Relaxed structures: Fm-3m Rh(111) on C2/c Y2SiO5(11-1)

12 cells of Rh(111) on 1 of Y2SiO5(11-1), with [01-1] along [1-10]; the film is strained by +2.8% and −1.3% in the plane and −0.2% along its normal. The learned potential PET-MAD placed the film on the substrate, for up to three pairs of terminations. DFT then relaxed up to 6 Å on each side of the interface, with the rest of the substrate held and the rest of the film rigid, and the same atoms of each slab alone.

The interface (O80Rh72Si16Y32), relaxed in r2SCAN+rVV10:
200
Lattice="7.9476 0 0 -0.1044 9.5448 0 0 0 48" pbc="T T F"
O 3.548 8.671 6.733
O 0.922 3.661 6.905
Y 4.084 6.621 7.053
O 2.619 1.518 7.508
O 5.452 4.922 7.526
Y 1.409 8.827 7.597
O 0.156 1.09 7.832
Si 1.235 2.329 7.754
O 2.191 6.558 7.936
Y 4.394 0.55 8.31
Y 0.463 5.214 8.367
O 7.532 7.509 8.367
O 5.329 2.5 8.876
Si 5.303 4.134 8.93
O 4.872 7.447 8.882
O 1.173 2.959 9.298
Si 6.354 7.928 9.418
O 2.545 8.983 9.431
O 6.093 9.52 9.642
O 6.704 4.426 9.786
O 3.997 4.655 9.773
Y 7.222 1.972 10.193
Y 3.17 6.748 10.29
O 1.357 5.557 10.451
Si 2.288 0.057 10.915
O 6.557 7.28 10.895
Y 2.388 3.555 11.033
O 0.717 0.311 11.082
O 3.171 1.407 11.081
Y 7.481 5.396 11.701
O 2.825 8.429 11.841
O 0.404 3.325 11.966
O 6.283 1.477 12.201
O 3.729 5.921 12.364
Y 7.011 8.903 12.443
O 3.505 3.375 13.048
Y 4.277 1.236 13.078
O 5.938 4.474 13.052
O 0.182 7.056 13.158
Si 4.364 4.738 13.291
O 5.174 8.804 13.655
Y 7.342 2.803 13.846
Y 3.345 7.6 13.902
O 2.602 0.195 14.209
O 7.853 0.328 14.371
O 0.321 4.816 14.559
Si 0.208 6.441 14.666
O 4.047 5.287 14.807
O 5.449 1.877 14.925
Si 1.341 0.723 15.067
O 1.228 2.347 15.174
O 1.644 6.836 15.362
O 6.895 6.968 15.524
Y 6.048 9.109 15.83
Y 2.155 4.36 15.886
O 4.218 7.904 16.078
Si 5.132 2.426 16.442
O 1.367 0.107 16.574
O 3.558 2.689 16.681
O 5.992 3.788 16.685
Y 5.219 5.928 16.655
Y 2.381 7.805 17.289
O 5.768 1.242 17.369
O 3.214 5.686 17.532
O 1.163 3.862 17.792
Y 1.995 1.744 18.035
O 6.556 8.306 17.955
O 6.333 5.761 18.639
O 0.818 6.859 18.643
Y 7.105 3.621 18.669
O 3.01 9.441 18.749
Si 7.192 7.123 18.882
O 0.159 1.645 19.246
Y 2.222 5.189 19.437
Y 6.276 0.44 19.493
O 5.43 2.58 19.8
O 2.732 2.713 19.962
O 3.148 7.202 20.15
Si 3.036 8.826 20.257
O 6.875 7.672 20.398
O 0.329 4.262 20.516
Si 4.168 3.108 20.658
O 4.056 4.732 20.765
O 4.472 9.221 20.953
O 1.775 9.353 21.115
Y 1.032 1.949 21.421
Y 4.982 6.745 21.477
O 7.15 0.744 21.669
Si 0.012 4.811 22.033
O 4.194 2.493 22.165
Y 0.099 8.313 22.246
O 6.386 5.075 22.272
O 0.871 6.173 22.276
Y 5.313 0.645 22.88
O 0.648 3.628 22.96
O 6.041 8.072 23.123
O 3.922 6.264 23.358
O 1.573 1.12 23.535
Y 4.791 4.16 23.571
O 1.181 8.136 24.237
O 3.655 9.212 24.214
Y 1.977 6.028 24.349
O 5.701 2.262 24.407
Si 2.089 9.467 24.458
O 3.04 4.083 24.9
Y 5.094 7.549 25.032
Y 1.277 2.781 25.066
O 5.589 5.223 25.372
O 0.371 4.869 25.679
O 6.03 9.535 25.734
Si 5.963 1.604 25.868
O 1.875 0.45 25.979
O 3.168 6.865 26.122
O 7.459 2.06 26.338
Si 6.928 5.448 26.316
O 6.968 7.068 26.416
O 4.794 2.038 26.91
Y 4.045 4.219 26.992
Y -0.075 9.018 27.049
O 2.208 2.991 27.235
O 6.494 4.617 27.64
Si 3.051 7.252 27.721
Y 3.021 0.909 27.89
Y 0.228 3.168 28.142
O 1.634 7.969 28.099
O 4.169 8.386 28.095
O 3.28 5.779 28.391
O 0.738 0.995 28.465
Rh 4.432 8.183 30.346
Rh 1.729 8.095 30.418
Rh 0.542 0.953 30.48
Rh 5.82 0.979 30.543
Rh 0.465 5.691 30.539
Rh 3.137 5.692 30.469
Rh 5.81 5.695 30.514
Rh 7.051 8.089 30.527
Rh 3.208 0.988 30.629
Rh 1.861 3.337 30.599
Rh 4.482 3.326 30.558
Rh 7.083 3.33 30.654
Rh 1.808 6.542 32.633
Rh 4.444 6.566 32.599
Rh 0.446 8.912 32.64
Rh 3.082 8.888 32.63
Rh 5.725 8.913 32.631
Rh 7.168 1.729 32.685
Rh 1.83 1.768 32.706
Rh 4.518 1.785 32.731
Rh 0.508 4.168 32.7
Rh 3.159 4.186 32.7
Rh 5.772 4.189 32.725
Rh 7.094 6.534 32.674
Rh 1.872 0.19 34.826
Rh 4.522 0.192 34.828
Rh 7.17 0.197 34.839
Rh 0.517 2.591 34.848
Rh 0.467 7.361 34.841
Rh 3.119 7.36 34.823
Rh 5.768 7.371 34.831
Rh 3.174 2.584 34.86
Rh 5.822 2.598 34.862
Rh 1.821 4.986 34.852
Rh 4.462 4.997 34.853
Rh 7.116 4.987 34.859
Rh 0.544 1.021 37.031
Rh 3.193 1.021 37.031
Rh 5.843 1.021 37.031
Rh 1.843 3.407 37.031
Rh 4.492 3.407 37.031
Rh 7.141 3.407 37.031
Rh 0.492 5.793 37.031
Rh 3.141 5.793 37.031
Rh 5.79 5.793 37.031
Rh 1.79 8.179 37.031
Rh 4.44 8.179 37.031
Rh 7.089 8.179 37.031
Rh 1.861 1.824 39.185
Rh 4.51 1.824 39.185
Rh 7.16 1.824 39.185
Rh 0.511 4.211 39.185
Rh 3.16 4.211 39.185
Rh 5.809 4.211 39.185
Rh 1.809 6.597 39.185
Rh 4.458 6.597 39.185
Rh 7.108 6.597 39.185
Rh 0.459 8.983 39.185
Rh 3.108 8.983 39.185
Rh 5.757 8.983 39.185
Rh 1.886 0.25 41.312
Rh 4.535 0.25 41.312
Rh 7.184 0.25 41.312
Rh 0.535 2.636 41.312
Rh 3.184 2.636 41.312
Rh 5.834 2.636 41.312
Rh 1.834 5.022 41.312
Rh 4.483 5.022 41.312
Rh 7.132 5.022 41.312
Rh 0.483 7.409 41.312
Rh 3.132 7.409 41.312
Rh 5.782 7.409 41.312

The strained slab of Fm-3m Rh(111) alone (Rh72), relaxed in r2SCAN+rVV10:
72
Lattice="7.9476 0 0 -0.1044 9.5448 0 0 0 24" pbc="T T F"
Rh 0.518 0.905 6.614
Rh 3.168 0.905 6.614
Rh 5.816 0.905 6.614
Rh 1.817 3.292 6.614
Rh 4.466 3.291 6.614
Rh 7.115 3.292 6.614
Rh 0.466 5.677 6.614
Rh 3.115 5.678 6.614
Rh 5.764 5.678 6.614
Rh 1.764 8.064 6.614
Rh 4.414 8.063 6.614
Rh 7.063 8.064 6.614
Rh 1.839 1.728 8.745
Rh 4.489 1.728 8.746
Rh 7.138 1.728 8.746
Rh 0.489 4.114 8.746
Rh 3.138 4.114 8.745
Rh 5.787 4.115 8.746
Rh 1.787 6.501 8.745
Rh 4.436 6.501 8.746
Rh 7.086 6.501 8.745
Rh 0.437 8.887 8.745
Rh 3.086 8.887 8.745
Rh 5.735 8.887 8.745
Rh 1.864 0.162 10.914
Rh 4.513 0.162 10.914
Rh 7.162 0.162 10.914
Rh 0.513 2.549 10.914
Rh 3.162 2.549 10.914
Rh 5.811 2.549 10.914
Rh 1.812 4.935 10.914
Rh 4.461 4.935 10.914
Rh 7.11 4.935 10.914
Rh 0.461 7.321 10.914
Rh 3.11 7.321 10.914
Rh 5.759 7.321 10.914
Rh 0.536 0.975 13.099
Rh 3.186 0.975 13.099
Rh 5.835 0.975 13.099
Rh 1.835 3.362 13.099
Rh 4.484 3.362 13.099
Rh 7.133 3.362 13.099
Rh 0.484 5.748 13.099
Rh 3.133 5.748 13.099
Rh 5.782 5.748 13.099
Rh 1.783 8.134 13.099
Rh 4.432 8.134 13.099
Rh 7.081 8.134 13.099
Rh 1.853 1.779 15.253
Rh 4.503 1.779 15.253
Rh 7.152 1.779 15.253
Rh 0.503 4.165 15.253
Rh 3.152 4.165 15.253
Rh 5.801 4.165 15.253
Rh 1.801 6.552 15.253
Rh 4.451 6.552 15.253
Rh 7.1 6.552 15.253
Rh 0.451 8.938 15.253
Rh 3.1 8.938 15.253
Rh 5.749 8.938 15.253
Rh 1.878 0.205 17.38
Rh 4.527 0.205 17.38
Rh 7.176 0.205 17.38
Rh 0.527 2.591 17.38
Rh 3.177 2.591 17.38
Rh 5.826 2.591 17.38
Rh 1.826 4.977 17.38
Rh 4.475 4.977 17.38
Rh 7.124 4.977 17.38
Rh 0.475 7.363 17.38
Rh 3.124 7.363 17.38
Rh 5.774 7.363 17.38
